Relaxed point defects in SnZn2S4 (I-4)

Each is one defect in a periodic cell, named by the atoms that it adds and removes. Nearby atoms may have rearranged, and its site needn't be the most stable one. Unless it was free, the lattice is the bulk crystal's, which may come from another functional.

Li in place of one Zn atom (LiS32Sn8Zn15, charge +1), loosely relaxed in r2SCAN:
56
Lattice="-10.7468 0 0 0 -10.7468 0 -5.3734 -5.3734 10.8552" pbc="T T T"
Sn -0.004 -10.743 -0.001
Zn -2.683 -8.098 0.091
Sn -5.376 -5.371 0.128
Zn -8.075 -2.647 0.098
S -9.339 -9.379 1.409
S -1.389 -6.623 1.354
S -9.371 -4.131 1.357
S -1.411 -1.37 1.406
S -3.981 -9.469 1.489
S -6.829 -6.733 1.497
S -3.916 -4.016 1.497
S -6.764 -1.276 1.485
Zn -10.791 -8.012 2.619
Zn -10.707 -2.73 2.619
Zn -5.386 -8.074 2.733
Zn -5.359 -2.672 2.73
S -9.23 -12.134 3.757
S -12.254 -9.362 3.767
S -9.453 -6.672 4.029
S -4.065 -6.633 4.021
S -6.675 -4.119 4.017
S -12.055 -4.046 4.04
S -4.013 -11.954 4.059
S -6.755 -9.521 4.061
Li -10.744 -10.754 4.803
Sn -13.409 -13.392 5.401
Sn -13.408 -8.059 5.378
Sn -8.108 -8.082 5.394
Sn -8.082 -2.695 5.371
Zn -10.756 -5.369 5.499
Zn -5.37 -5.374 5.451
Zn -5.384 -10.74 5.553
S -6.738 -12.105 6.88
S -11.447 -11.627 6.945
S -10.031 -9.863 6.939
S -4.009 -9.397 6.883
S -6.705 -6.791 6.894
S -12.019 -6.749 6.87
S -9.468 -4.006 6.864
S -4.039 -3.969 6.899
Zn -8.255 -10.883 8.171
Zn -13.232 -10.612 8.172
Zn -13.419 -5.404 8.167
Zn -8.063 -5.347 8.159
S -14.654 -12.126 9.295
S -6.828 -9.376 9.295
S -12.071 -14.703 9.393
S -6.71 -14.687 9.441
S -14.797 -6.798 9.434
S -9.41 -6.796 9.391
S -9.48 -12.248 9.586
S -12.027 -9.24 9.593
Sn -5.374 -10.758 10.669
Zn -13.415 -13.42 10.826
Zn -8.067 -8.085 10.824
Sn -10.739 -5.378 10.837
